Relaxed crystal structures

HgInGaS4 (I-4), relaxed in r2SCAN+rVV10:
{"group": "I-4", "cell": {"a": 5.715, "c": 10.392}, "sites": [["Hg", "2a", 0, 0, 0], ["In", "2b", 0, 0, 0.5], ["Ga", "2c", 0, 0.5, 0.25], ["S", "8g", 0.2406, 0.247, 0.3564]]}

LiGaSnS4 (I-4), relaxed in r2SCAN+rVV10:
{"group": "I-4", "cell": {"a": 5.603, "c": 10.179}, "sites": [["Li", "2a", 0, 0, 0], ["Sn", "2b", 0, 0, 0.5], ["Ga", "2c", 0, 0.5, 0.25], ["S", "8g", 0.2461, 0.2508, 0.3639]]}

AgGaSnS4 (I-4), relaxed in r2SCAN+rVV10:
{"group": "I-4", "cell": {"a": 5.629, "c": 10.313}, "sites": [["Ag", "2a", 0, 0, 0], ["Ga", "2b", 0, 0, 0.5], ["Sn", "2c", 0, 0.5, 0.25], ["S", "8g", 0.2414, 0.2195, 0.3688]]}

TlZnGaS4 (I-4), relaxed in r2SCAN+rVV10:
{"group": "I-4", "cell": {"a": 5.295, "c": 11.176}, "sites": [["Zn", "2a", 0, 0, 0], ["Ga", "2b", 0, 0, 0.5], ["Tl", "2c", 0, 0.5, 0.25], ["S", "8g", 0.274, 0.2167, 0.3796]]}

AgGaGeS4 (I-4), relaxed in r2SCAN+rVV10:
{"group": "I-4", "cell": {"a": 5.677, "c": 9.644}, "sites": [["Ag", "2a", 0, 0, 0], ["Ga", "2b", 0, 0, 0.5], ["Ge", "2c", 0, 0.5, 0.25], ["S", "8g", 0.2229, 0.2405, 0.3631]]}

NaGaSnS4 (I-4), relaxed in r2SCAN:
{"group": "I-4", "cell": {"a": 6.298, "c": 9.063}, "sites": [["Na", "2a", 0, 0, 0], ["Ga", "2b", 0, 0, 0.5], ["Sn", "2c", 0, 0.5, 0.25], ["S", "8g", 0.2078, 0.226, 0.3668]]}

LiGaTiS4 (I-4), relaxed in r2SCAN:
{"group": "I-4", "cell": {"a": 5.597, "c": 10.137}, "sites": [["Li", "2a", 0, 0, 0], ["Ga", "2b", 0, 0, 0.5], ["Ti", "2c", 0, 0.5, 0.25], ["S", "8g", 0.2271, 0.2446, 0.3706]]}

TlCdGaS4 (I-4), relaxed in r2SCAN+rVV10:
{"group": "I-4", "cell": {"a": 5.785, "c": 10.357}, "sites": [["Cd", "2a", 0, 0, 0], ["Tl", "2b", 0, 0, 0.5], ["Ga", "2c", 0, 0.5, 0.25], ["S", "8g", 0.2454, 0.2556, 0.3549]]}

TlMgGaS4 (I-4), relaxed in r2SCAN+rVV10:
{"group": "I-4", "cell": {"a": 5.713, "c": 10.372}, "sites": [["Mg", "2a", 0, 0, 0], ["Tl", "2b", 0, 0, 0.5], ["Ga", "2c", 0, 0.5, 0.25], ["S", "8g", 0.2516, 0.2627, 0.3591]]}
